Relaxed crystal structures

Li16Cu5Al11 (F-43m), relaxed in r2SCAN:
{"group": "F-43m", "cell": {"a": 12.246}, "sites": [["Cu", "4a", 0, 0, 0], ["Al", "4b", 0.5, 0.5, 0.5], ["Al", "24g", -0.0105, 0.25, 0.25], ["Al", "16e", 0.1207, 0.1207, 0.1207], ["Cu", "16e", 0.6251, 0.6251, 0.6251], ["Li", "4c", 0.25, 0.25, 0.25], ["Li", "4d", 0.75, 0.75, 0.75], ["Li", "24f", 0.2602, 0, 0], ["Li", "16e", 0.3725, 0.3725, 0.3725], ["Li", "16e", 0.8819, 0.8819, 0.8819]]}

Li16Cu5Al11 (F-43m), relaxed in PBEsol:
{"group": "F-43m", "cell": {"a": 12.192}, "sites": [["Cu", "4a", 0, 0, 0], ["Al", "4b", 0.5, 0.5, 0.5], ["Al", "24g", -0.0112, 0.25, 0.25], ["Al", "16e", 0.1204, 0.1204, 0.1204], ["Cu", "16e", 0.6249, 0.6249, 0.6249], ["Li", "4c", 0.25, 0.25, 0.25], ["Li", "4d", 0.75, 0.75, 0.75], ["Li", "24f", 0.2599, 0, 0], ["Li", "16e", 0.3728, 0.3728, 0.3728], ["Li", "16e", 0.8817, 0.8817, 0.8817]]}

Li16Cu5Al11 (I-43m), relaxed in r2SCAN:
{"group": "I-43m", "cell": {"a": 12.253}, "sites": [["Cu", "12e", 0.2466, 0, 0], ["Cu", "8c", 0.2491, 0.2491, 0.2491], ["Al", "12d", 0.25, 0.5, 0], ["Al", "8c", 0.1247, 0.1247, 0.1247], ["Al", "24g", 0.3759, 0.3759, 0.1373], ["Li", "2a", 0, 0, 0], ["Li", "6b", 0, 0.5, 0.5], ["Li", "24g", 0.253, 0.253, 0.0036], ["Li", "8c", 0.3747, 0.3747, 0.3747], ["Li", "24g", 0.1247, 0.1247, 0.3667]]}

Li4CuAl4Si3 (P-43m), relaxed in r2SCAN:
{"group": "P-43m", "cell": {"a": 5.884}, "sites": [["Cu", "1a", 0, 0, 0], ["Si", "3c", 0, 0.5, 0.5], ["Al", "4e", 0.2453, 0.2453, 0.2453], ["Li", "4e", 0.7526, 0.7526, 0.7526]]}

Na3Li29Cu10Al22 (I-43m), relaxed in r2SCAN:
{"group": "I-43m", "cell": {"a": 12.416}, "sites": [["Cu", "12d", 0.25, 0.5, 0], ["Cu", "8c", 0.1213, 0.1213, 0.1213], ["Al", "12e", 0.2411, 0, 0], ["Al", "8c", 0.2414, 0.2414, 0.2414], ["Al", "24g", 0.3695, 0.3695, 0.1226], ["Li", "2a", 0, 0, 0], ["Na", "6b", 0, 0.5, 0.5], ["Li", "24g", 0.243, 0.243, 0.0057], ["Li", "8c", 0.3713, 0.3713, 0.3713], ["Li", "24g", 0.1284, 0.1284, 0.3827]]}

Li16Cu5Al11 (P-4m2), relaxed in r2SCAN:
{"group": "P-4m2", "cell": {"a": 4.311, "c": 24.724}, "sites": [["Cu", "1a", 0, 0, 0], ["Al", "2g", 0, 0.5, 0.0589], ["Al", "2f", 0.5, 0.5, 0.1278], ["Cu", "2g", 0, 0.5, 0.8134], ["Al", "2e", 0, 0, 0.2455], ["Al", "2g", 0, 0.5, 0.3144], ["Cu", "2f", 0.5, 0.5, 0.3736], ["Al", "2g", 0, 0.5, 0.5677], ["Al", "1d", 0, 0, 0.5], ["Li", "1b", 0.5, 0.5, 0], ["Li", "2g", 0, 0.5, 0.94], ["Li", "2e", 0, 0, 0.1268], ["Li", "2g", 0, 0.5, 0.1868], ["Li", "2f", 0.5, 0.5, 0.2468], ["Li", "2g", 0, 0.5, 0.6863], ["Li", "2e", 0, 0, 0.3735], ["Li", "2g", 0, 0.5, 0.4328], ["Li", "1c", 0.5, 0.5, 0.5]]}
